Relaxed structures from a DFT study of the reaction Ru(CO)4* → Ru(CO)3* + CO* on Ru(0001) precovered with 3.9 H per nm²

They can include metastable forms and reference structures, such as a clean host or a free molecule. Learned potentials proposed many of the starting structures, and made any amorphous part.

A slab (H4Ru64), relaxed in rev-vdW-DF2 with the first 32 atoms held:
68
Lattice="10.8425 0 0 -5.4212 9.3898 0 0 0 25" pbc="T T F"
Ru 0 1.565 6
Ru 2.711 1.565 6
Ru 5.421 1.565 6
Ru 8.132 1.565 6
Ru -1.355 3.912 6
Ru 1.355 3.912 6
Ru 4.066 3.912 6
Ru 6.777 3.912 6
Ru -2.711 6.26 6
Ru 0 6.26 6
Ru 2.711 6.26 6
Ru 5.421 6.26 6
Ru -4.066 8.607 6
Ru -1.355 8.607 6
Ru 1.355 8.607 6
Ru 4.066 8.607 6
Ru 1.355 0.783 8.138
Ru 4.066 0.783 8.138
Ru 6.777 0.783 8.138
Ru 9.487 0.783 8.138
Ru 0 3.13 8.138
Ru 2.711 3.13 8.138
Ru 5.421 3.13 8.138
Ru 8.132 3.13 8.138
Ru -1.355 5.477 8.138
Ru 1.355 5.477 8.138
Ru 4.066 5.477 8.138
Ru 6.777 5.477 8.138
Ru -2.711 7.825 8.138
Ru 0 7.825 8.138
Ru 2.711 7.825 8.138
Ru 5.421 7.825 8.138
Ru 0.007 1.56 10.28
Ru 2.72 1.563 10.26
Ru 5.428 1.56 10.271
Ru 8.135 1.566 10.268
Ru -1.349 3.904 10.265
Ru 1.365 3.91 10.26
Ru 4.072 3.909 10.273
Ru 6.778 3.907 10.25
Ru -2.704 6.255 10.272
Ru 0.007 6.257 10.268
Ru 2.719 6.258 10.265
Ru 5.43 6.252 10.27
Ru -4.064 8.605 10.269
Ru -1.347 8.605 10.268
Ru 1.37 8.608 10.261
Ru 4.07 8.604 10.261
Ru 1.392 0.796 12.348
Ru 4.062 0.79 12.324
Ru 6.771 0.77 12.328
Ru 2.708 3.128 12.321
Ru 5.423 3.126 12.323
Ru 8.124 3.147 12.342
Ru 0.018 3.153 12.344
Ru -1.336 5.463 12.342
Ru 1.366 5.472 12.321
Ru 4.057 5.473 12.328
Ru 6.774 5.451 12.343
Ru 0.021 7.833 12.338
Ru 2.704 7.814 12.325
Ru 9.48 0.775 12.372
Ru -2.693 7.831 12.368
Ru 5.411 7.811 12.368
H 9.457 2.359 13.41
H 6.748 7.024 13.41
H -1.329 7.059 13.419
H 5.398 9.38 13.415
